Relaxed structures: P63mc BeO(10-10) on I4/mcm TlInSe2(211)

6 cells of BeO(10-10) on 1 of TlInSe2(211), with [2-42-3] along [1-1-1]; the film is strained by +3.4% and −3.9% in the plane and +0.3% along its normal. The learned potential PET-MAD placed the film on the substrate, for up to three pairs of terminations. DFT then relaxed up to 6 Å on each side of the interface, with the rest of the substrate held and the rest of the film rigid, and the same atoms of each slab alone.

The interface (84 Be, 14 In, 84 O, 28 Se and 14 Tl atoms), relaxed in r2SCAN+rVV10:
224
Lattice="6.6595 0 0 -1.3501 10.5094 0 0 0 51.2" pbc="T T F"
Tl 5.066 9.832 6.896
Se 2.881 4.249 7.137
Se -0.194 7.074 7.442
Se 1.447 10.318 7.562
In 5.301 4.916 7.691
Se 6.267 2.559 8.21
Tl 2.728 7.492 8.326
In 3.69 2.11 8.364
Tl 1.444 4.854 10.022
In 0.603 10.204 10.046
Se 4.69 9.804 10.258
Se 4.644 5.405 10.718
Se 2.87 1.979 10.878
Se 1.438 8.089 11.346
Tl 6.194 2.449 11.58
In 5.519 7.704 11.58
In 3.749 5.234 13.178
Tl 3.074 10.488 13.178
Se 1.167 4.856 13.422
Se 1.095 0.452 13.91
Se 4.634 7.545 14.043
Se 4.562 3.141 14.531
In 1.98 2.763 14.775
Tl 1.305 8.018 14.775
In 0.21 0.293 16.372
Tl -0.465 5.548 16.372
Se 2.936 10.425 16.616
Se 2.865 6.021 17.104
Se 1.095 2.604 17.238
Se -0.327 8.709 17.726
Tl 4.424 3.077 17.97
In 3.75 8.332 17.97
Tl 2.655 0.607 19.567
In 1.98 5.862 19.567
Se -0.603 5.484 19.811
Se 5.984 1.08 20.299
Se 2.865 8.173 20.432
Se 2.793 3.769 20.92
In 0.21 3.391 21.164
Tl -0.465 8.646 21.164
In 5.124 0.939 22.769
Tl 4.434 6.115 22.785
Se 2.527 0.597 22.98
Se 1.092 6.598 23.531
Se 6.039 3.218 23.649
Se 4.54 9.303 24.016
In 1.941 8.963 24.228
Tl 2.62 3.576 24.343
In 0.29 6.512 26.033
Se 4.353 6.064 26.239
Tl 1.087 1.249 26.537
Se 1.141 8.86 26.725
Se 4.451 1.563 27.225
Tl 4.256 9.099 27.195
Se 1.134 4.372 27.273
In 5.146 3.976 27.47
O 4.865 4.777 29.549
Be 4.611 0.823 29.581
O 0.867 1.305 29.578
Be 1.913 4.268 29.636
O 0.187 6.561 29.62
O 2.211 8.307 29.645
O 4.178 10.066 29.643
O 2.86 3.07 29.652
Be 3.949 6.019 29.789
Be -0.689 7.757 29.84
Be 1.306 9.508 29.788
Be -0.02 2.489 29.873
Be 2.236 1.744 30.246
Be 0.221 0.004 30.279
O 3.213 0.401 30.296
Be 4.183 3.463 30.344
Be -0.418 5.251 30.293
O 2.538 5.647 30.3
Be 1.56 6.998 30.255
O 4.531 7.395 30.325
Be 3.537 8.773 30.321
O -0.133 9.159 30.32
O 5.205 2.159 30.367
O 0.527 3.898 30.363
O 6.555 0.407 31.91
Be 5.553 1.708 31.941
O 1.882 2.151 31.909
Be 0.905 3.47 31.943
O 3.881 3.919 31.915
Be 2.876 5.219 31.923
O 5.862 5.655 31.897
O 1.206 7.408 31.911
Be 0.231 8.728 31.945
O 3.207 9.165 31.922
Be 2.224 10.491 31.909
Be 4.881 6.971 31.951
Be 1.23 0.862 32.677
O 4.209 1.276 32.695
Be 3.213 2.607 32.68
O 6.209 3.027 32.701
Be 5.219 4.358 32.687
O 1.541 4.782 32.693
Be 0.549 6.118 32.677
O 3.534 6.529 32.688
Be 2.54 7.87 32.68
O 5.535 8.281 32.689
Be 4.542 9.627 32.681
O 0.876 10.034 32.685
Be 4.558 0.85 34.246
O 0.887 1.279 34.233
Be -0.107 2.601 34.246
O 2.881 3.031 34.233
Be 1.888 4.353 34.246
O 4.876 4.782 34.233
Be 3.883 6.104 34.246
O 0.212 6.534 34.233
Be -0.782 7.856 34.246
O 2.206 8.286 34.233
Be 1.213 9.607 34.246
O 4.201 10.037 34.233
O 3.217 0.402 35.034
Be 2.227 1.726 35.022
O 5.212 2.154 35.034
Be 4.222 3.478 35.022
O 0.548 3.905 35.034
Be -0.443 5.23 35.022
O 2.542 5.657 35.034
Be 1.552 6.981 35.022
O 4.537 7.408 35.034
Be 3.547 8.733 35.022
O -0.127 9.16 35.034
Be -1.118 10.484 35.022
O 6.549 0.404 36.568
Be 5.556 1.726 36.581
O 1.884 2.155 36.568
Be 0.891 3.477 36.581
O 3.879 3.907 36.568
Be 2.886 5.229 36.581
O 5.874 5.658 36.568
Be 4.88 6.98 36.581
O 1.209 7.41 36.568
Be 0.216 8.732 36.581
O 3.204 9.161 36.568
Be 2.211 10.483 36.581
Be 1.23 0.851 37.356
O 4.215 1.278 37.369
Be 3.224 2.602 37.356
O 6.21 3.03 37.369
Be 5.219 4.354 37.356
O 1.545 4.781 37.369
Be 0.555 6.105 37.356
O 3.54 6.533 37.369
Be 2.549 7.857 37.356
O 5.535 8.284 37.369
Be 4.544 9.608 37.356
O 0.87 10.036 37.369
Be 4.558 0.85 38.915
O 0.887 1.279 38.903
Be -0.107 2.601 38.915
O 2.881 3.031 38.903
Be 1.888 4.353 38.915
O 4.876 4.782 38.903
Be 3.883 6.104 38.915
O 0.212 6.534 38.903
Be -0.782 7.856 38.915
O 2.206 8.286 38.903
Be 1.213 9.607 38.915
O 4.201 10.037 38.903
O 3.217 0.402 39.703
Be 2.227 1.726 39.691
O 5.212 2.154 39.703
Be 4.222 3.478 39.691
O 0.548 3.905 39.703
Be -0.443 5.23 39.691
O 2.542 5.657 39.703
Be 1.552 6.981 39.691
O 4.537 7.408 39.703
Be 3.547 8.733 39.691
O -0.127 9.16 39.703
Be -1.118 10.484 39.691
O 6.543 0.402 41.237
O 1.878 2.154 41.237
O 3.873 3.905 41.237
O 5.868 5.657 41.237
O 1.203 7.408 41.237
O 3.198 9.16 41.237
Be 5.551 1.738 41.257
Be 0.886 3.49 41.257
Be 2.881 5.242 41.257
Be 4.876 6.993 41.257
Be 0.211 8.745 41.257
Be 2.206 10.496 41.257
Be 1.236 0.84 41.977
O 4.214 1.284 42.022
Be 3.231 2.591 41.977
O 6.209 3.035 42.022
Be 5.226 4.343 41.977
O 1.544 4.787 42.022
Be 0.561 6.094 41.977
O 3.539 6.538 42.022
Be 2.556 7.846 41.977
O 5.534 8.29 42.022
Be 4.551 9.598 41.977
O 0.869 10.041 42.022
O 0.874 1.272 43.595
O 2.869 3.024 43.595
O 4.864 4.776 43.595
O 0.199 6.527 43.595
O 2.194 8.279 43.595
O 4.188 10.03 43.595
Be 4.558 0.871 43.673
Be -0.107 2.623 43.673
Be 1.888 4.374 43.673
Be 3.883 6.126 43.673
Be -0.782 7.877 43.673
Be 1.213 9.629 43.673
Be 2.317 1.612 44.081
Be 4.311 3.364 44.081
Be -0.353 5.115 44.081
Be 1.642 6.867 44.081
Be 3.636 8.618 44.081
Be -1.028 10.37 44.081
O 3.205 0.426 44.319
O 5.199 2.178 44.319
O 0.535 3.929 44.319
O 2.529 5.681 44.319
O 4.524 7.432 44.319
O -0.14 9.184 44.319

The strained slab of P63mc BeO(10-10) alone (84 Be and 84 O atoms), relaxed in r2SCAN+rVV10:
168
Lattice="6.6595 0 0 -1.3501 10.5094 0 0 0 28" pbc="T T F"
O 0.868 1.302 6.638
O 2.863 3.053 6.638
O 4.858 4.805 6.638
O 0.194 6.556 6.638
O 2.188 8.308 6.638
O 4.183 10.06 6.638
Be 4.647 0.736 6.865
Be -0.018 2.487 6.865
Be 1.977 4.239 6.865
Be 3.972 5.991 6.865
Be -0.693 7.742 6.865
Be 1.302 9.494 6.865
Be 2.224 1.745 7.278
Be 4.219 3.497 7.278
Be -0.446 5.248 7.277
Be 1.549 7 7.278
Be 3.544 8.752 7.277
Be -1.121 10.503 7.278
O 3.206 0.393 7.357
O 5.201 2.144 7.357
O 0.536 3.896 7.358
O 2.531 5.647 7.357
O 4.526 7.399 7.358
O -0.138 9.151 7.357
O 6.544 0.407 8.942
O 1.88 2.158 8.942
O 3.874 3.91 8.942
O 5.869 5.661 8.942
O 1.205 7.413 8.942
O 3.199 9.165 8.941
Be 5.559 1.716 8.98
Be 0.895 3.467 8.98
Be 2.89 5.219 8.98
Be 4.885 6.97 8.98
Be 0.22 8.722 8.98
Be 2.215 10.473 8.98
Be 1.22 0.865 9.705
O 4.209 1.275 9.726
Be 3.215 2.616 9.705
O 6.204 3.027 9.726
Be 5.21 4.368 9.705
O 1.539 4.779 9.726
Be 0.545 6.119 9.705
O 3.534 6.53 9.726
Be 2.54 7.871 9.705
O 5.529 8.282 9.726
Be 4.535 9.623 9.705
O 0.864 10.034 9.726
Be 4.556 0.849 11.278
O 0.885 1.278 11.266
Be -0.108 2.6 11.278
O 2.88 3.03 11.266
Be 1.887 4.352 11.278
O 4.875 4.782 11.266
Be 3.881 6.104 11.278
O 0.21 6.533 11.266
Be -0.783 7.855 11.278
O 2.205 8.285 11.266
Be 1.211 9.607 11.278
O 4.199 10.036 11.266
O 3.216 0.401 12.067
Be 2.225 1.726 12.054
O 5.211 2.153 12.067
Be 4.22 3.477 12.054
O 0.546 3.904 12.067
Be -0.445 5.229 12.054
O 2.541 5.656 12.067
Be 1.55 6.98 12.054
O 4.536 7.407 12.067
Be 3.545 8.732 12.054
O -0.129 9.159 12.067
Be -1.119 10.483 12.054
O 6.547 0.403 13.6
Be 5.554 1.725 13.613
O 1.882 2.154 13.6
Be 0.889 3.476 13.613
O 3.877 3.906 13.6
Be 2.884 5.228 13.613
O 5.872 5.657 13.6
Be 4.879 6.979 13.613
O 1.207 7.409 13.6
Be 0.214 8.731 13.613
O 3.202 9.161 13.6
Be 2.209 10.482 13.613
Be 1.228 0.85 14.388
O 4.213 1.277 14.401
Be 3.223 2.601 14.388
O 6.208 3.029 14.401
Be 5.218 4.353 14.388
O 1.543 4.78 14.401
Be 0.553 6.104 14.388
O 3.538 6.532 14.401
Be 2.548 7.856 14.388
O 5.533 8.283 14.401
Be 4.543 9.608 14.388
O 0.868 10.035 14.401
Be 4.556 0.849 15.947
O 0.885 1.278 15.935
Be -0.108 2.6 15.947
O 2.88 3.03 15.935
Be 1.887 4.352 15.947
O 4.875 4.782 15.935
Be 3.881 6.104 15.947
O 0.21 6.533 15.935
Be -0.783 7.855 15.947
O 2.205 8.285 15.935
Be 1.211 9.607 15.947
O 4.199 10.036 15.935
O 3.216 0.401 16.736
Be 2.225 1.726 16.723
O 5.211 2.153 16.736
Be 4.22 3.477 16.723
O 0.546 3.904 16.736
Be -0.445 5.229 16.723
O 2.541 5.656 16.736
Be 1.55 6.98 16.723
O 4.536 7.407 16.736
Be 3.545 8.732 16.723
O -0.129 9.159 16.736
Be -1.119 10.483 16.723
O 6.541 0.401 18.27
Be 5.55 1.738 18.289
O 1.877 2.153 18.27
Be 0.885 3.489 18.289
O 3.871 3.904 18.27
Be 2.88 5.241 18.289
O 5.866 5.656 18.27
Be 4.874 6.992 18.289
O 1.201 7.407 18.27
Be 0.21 8.744 18.289
O 3.196 9.159 18.27
Be 2.205 10.495 18.289
Be 1.234 0.839 19.009
Be 3.229 2.59 19.009
Be 5.224 4.342 19.009
Be 0.559 6.093 19.009
Be 2.554 7.845 19.009
Be 4.549 9.597 19.009
O 4.213 1.283 19.054
O 6.207 3.034 19.054
O 1.543 4.786 19.054
O 3.537 6.537 19.054
O 5.532 8.289 19.054
O 0.868 10.041 19.054
O 0.872 1.272 20.627
O 2.867 3.023 20.627
O 4.862 4.775 20.627
O 0.197 6.526 20.627
O 2.192 8.278 20.627
O 4.187 10.029 20.627
Be 4.556 0.87 20.705
Be -0.108 2.622 20.705
Be 1.886 4.373 20.705
Be 3.881 6.125 20.705
Be -0.783 7.876 20.705
Be 1.211 9.628 20.705
Be 2.315 1.611 21.113
Be 4.31 3.363 21.113
Be -0.355 5.114 21.113
Be 1.64 6.866 21.113
Be 3.635 8.617 21.113
Be -1.03 10.369 21.113
O 3.203 0.425 21.351
O 5.198 2.177 21.351
O 0.533 3.928 21.351
O 2.528 5.68 21.351
O 4.523 7.431 21.351
O -0.142 9.183 21.351
